Relaxed structures: Fm-3m VN(100) on P63/mmc PtSb(10-10)

8 cells of VN(100) on 3 of PtSb(10-10), with [001] along [1-210]; the film is strained by +1.5% and +1.0% in the plane and −0.4% along its normal. The learned potential PET-MAD placed the film on the substrate, for up to three pairs of terminations. DFT then relaxed up to 6 Å on each side of the interface, with the rest of the substrate held and the rest of the film rigid, and the same atoms of each slab alone.

The interface (48 N, 24 Pt, 24 Sb and 48 V atoms), relaxed in r2SCAN+rVV10:
144
Lattice="4.16 0 0 0 16.561 0 0 0 40.32" pbc="T T F"
Sb 0 1.378 7.341
Sb 0 6.899 7.341
Sb 0 12.419 7.341
Pt 2.074 0.005 8.556
Pt 2.078 2.747 8.554
Pt 2.074 5.526 8.556
Pt 2.078 8.267 8.554
Pt 2.074 11.046 8.556
Pt 2.078 13.787 8.554
Sb 4.159 4.137 9.597
Sb 4.159 9.657 9.597
Sb 4.159 15.178 9.597
Sb 2.08 1.378 10.881
Sb 2.08 6.899 10.881
Sb 2.08 12.419 10.881
Pt 0 2.765 12.044
Pt 4.159 5.516 12.041
Pt 0 8.285 12.044
Pt 4.159 11.036 12.041
Pt 0 13.805 12.044
Pt 4.159 16.557 12.041
Sb 2.08 4.14 13.23
Sb 2.08 9.661 13.23
Sb 2.08 15.181 13.23
Sb 0 1.38 14.431
Sb 0 6.9 14.431
Sb 0 12.421 14.431
Pt 2.078 2.744 15.611
Pt 2.078 5.533 15.605
Pt 2.079 8.305 15.615
Pt 2.08 16.533 15.619
Pt 2.083 11.068 15.703
Pt 2.082 13.771 15.674
Sb 4.158 4.142 16.737
Sb 0.002 9.738 16.811
Sb 0.003 15.088 16.805
Sb 2.072 1.386 18.008
Sb 2.063 6.884 18.006
Sb 2.097 12.406 18.252
Pt 4.156 0.027 19.008
Pt 4.144 8.238 19.012
Pt 4.141 2.755 19.094
Pt 4.136 5.517 19.114
Pt 0.028 10.998 19.375
Pt 0.034 13.823 19.359
Sb 2.061 4.142 20.149
Sb 2.082 9.448 20.29
Sb 2.098 15.372 20.285
N 1.963 1.993 22.625
N 3.837 12.38 22.642
N 1.92 6.149 22.721
N 3.941 8.25 22.726
N 3.99 16.486 22.738
V 1.838 0.082 22.816
V 1.836 3.918 22.849
N 4.017 4.054 22.753
V 3.949 6.233 22.849
V 1.899 8.136 22.824
N 1.825 10.374 22.771
N 1.841 14.415 22.782
V 4.096 1.979 22.869
V 4.01 10.492 22.855
V 1.688 12.395 22.915
V 4 14.269 22.854
V 1.799 2.073 24.71
N 4.088 6.084 24.744
V 3.793 8.095 24.73
V 4.03 12.318 24.721
N 3.907 1.967 24.772
V 4.073 3.984 24.784
N 1.951 4.128 24.801
V 2.065 6.292 24.756
N 1.769 8.294 24.754
N 3.894 10.257 24.773
V 1.774 10.364 24.828
N 1.921 12.408 24.794
N 3.939 14.411 24.773
V 1.862 14.526 24.841
N 1.902 16.541 24.767
V 3.988 16.456 24.781
V 3.911 6.234 26.746
N 4.071 0.017 26.81
N 1.967 1.954 26.767
V 4.118 2.158 26.809
V 1.718 3.964 26.819
N 3.865 4.161 26.81
N 1.857 6.115 26.794
V 1.944 8.157 26.77
N 3.996 8.271 26.785
N 1.997 10.22 26.82
V 4.136 10.403 26.817
V 1.719 12.214 26.822
N 3.872 12.418 26.772
N 1.764 14.357 26.82
V 3.775 14.577 26.806
V 2.059 16.372 26.815
V 1.879 2.017 28.794
N 3.959 2.017 28.794
N 1.879 4.087 28.794
V 3.959 4.087 28.794
V 1.879 6.158 28.794
N 3.959 6.158 28.794
N 1.879 8.228 28.794
V 3.959 8.228 28.794
V 1.879 10.298 28.794
N 3.959 10.298 28.794
N 1.879 12.368 28.794
V 3.959 12.368 28.794
V 1.879 14.438 28.794
N 3.959 14.438 28.794
N 1.879 16.508 28.794
V 3.959 16.508 28.794
N 1.89 2.016 30.82
N 3.969 4.086 30.82
N 1.89 6.157 30.82
N 3.969 8.227 30.82
N 1.89 10.297 30.82
N 3.969 12.367 30.82
N 1.89 14.437 30.82
N 3.969 16.507 30.82
V 3.969 2.015 30.913
V 1.889 4.086 30.913
V 3.969 6.156 30.913
V 1.889 8.226 30.913
V 3.969 10.296 30.913
V 1.889 12.366 30.913
V 3.969 14.436 30.913
V 1.889 16.506 30.913
V 1.879 2.018 32.713
V 3.959 4.088 32.713
V 1.879 6.158 32.713
V 3.959 8.228 32.713
V 1.879 10.298 32.713
V 3.959 12.368 32.713
V 1.879 14.439 32.713
V 3.959 16.509 32.713
N 3.964 2.019 32.947
N 1.884 4.089 32.947
N 3.964 6.159 32.947
N 1.884 8.229 32.947
N 3.964 10.299 32.947
N 1.884 12.37 32.947
N 3.964 14.44 32.947
N 1.884 16.51 32.947

The strained slab of Fm-3m VN(100) alone (48 N and 48 V atoms), relaxed in r2SCAN+rVV10:
96
Lattice="4.16 0 0 0 16.561 0 0 0 24" pbc="T T F"
N 2.072 2.032 6.882
N 4.151 4.091 6.913
N 2.069 6.163 6.905
N 4.133 8.244 6.897
N 2.055 10.311 6.894
N 4.148 12.395 6.904
N 2.072 14.472 6.916
N 4.15 16.532 6.883
V 0.022 2.035 7.129
V 2.026 4.046 7.134
V 4.114 6.208 7.133
V 2.094 8.19 7.127
V 0.02 10.368 7.128
V 2.03 12.346 7.132
V 4.114 14.515 7.133
V 2.091 16.534 7.127
N 1.974 0.039 9.003
N 4.053 1.962 9.002
V 1.935 2.145 8.982
V 0.121 3.992 9.008
N 2.156 4.18 9.008
N 0.087 6.099 9.004
V 2.212 6.295 8.993
V 3.99 8.126 8.982
N 1.955 8.321 8.999
N 4.04 10.238 9.002
V 1.918 10.432 8.976
V 0.122 12.267 8.992
N 2.159 12.461 9.005
N 0.074 14.381 9.008
V 2.198 14.571 9.009
V 4.018 16.414 8.978
N 0.056 0.021 11.005
N 2.137 1.976 11.006
V 0.116 2.143 11.035
V 1.924 3.993 11.033
N 4.061 4.164 11.016
N 1.997 6.121 11.012
V 4.028 6.277 11.024
V 2.171 8.153 11.026
N 0.042 8.299 11.008
N 2.13 10.259 11.005
V 0.104 10.418 11.029
V 1.934 12.275 11.021
N 4.069 12.441 11.01
N 1.981 14.393 11.016
V 4.004 14.564 11.029
V 2.195 16.412 11.035
V 2.058 2.035 13.014
N 4.138 2.035 13.014
N 2.058 4.106 13.014
V 4.138 4.106 13.014
V 2.058 6.176 13.014
N 4.138 6.176 13.014
N 2.058 8.246 13.014
V 4.138 8.246 13.014
V 2.058 10.316 13.014
N 4.138 10.316 13.014
N 2.058 12.386 13.014
V 4.138 12.386 13.014
V 2.058 14.456 13.014
N 4.138 14.456 13.014
N 2.058 16.526 13.014
V 4.138 16.526 13.014
N 2.069 2.034 15.04
N 4.149 4.104 15.04
N 2.069 6.175 15.04
N 4.149 8.245 15.04
N 2.069 10.315 15.04
N 4.149 12.385 15.04
N 2.069 14.455 15.04
N 4.149 16.525 15.04
V 4.149 2.034 15.133
V 2.069 4.104 15.133
V 4.149 6.174 15.133
V 2.069 8.244 15.133
V 4.149 10.314 15.133
V 2.069 12.384 15.133
V 4.149 14.454 15.133
V 2.069 16.524 15.133
V 2.059 2.036 16.933
V 4.139 4.106 16.933
V 2.059 6.176 16.933
V 4.139 8.246 16.933
V 2.059 10.316 16.933
V 4.139 12.386 16.933
V 2.059 14.457 16.933
V 4.139 16.527 16.933
N 4.143 2.037 17.167
N 2.063 4.107 17.167
N 4.143 6.177 17.167
N 2.063 8.247 17.167
N 4.143 10.318 17.167
N 2.063 12.388 17.167
N 4.143 14.458 17.167
N 2.063 16.528 17.167
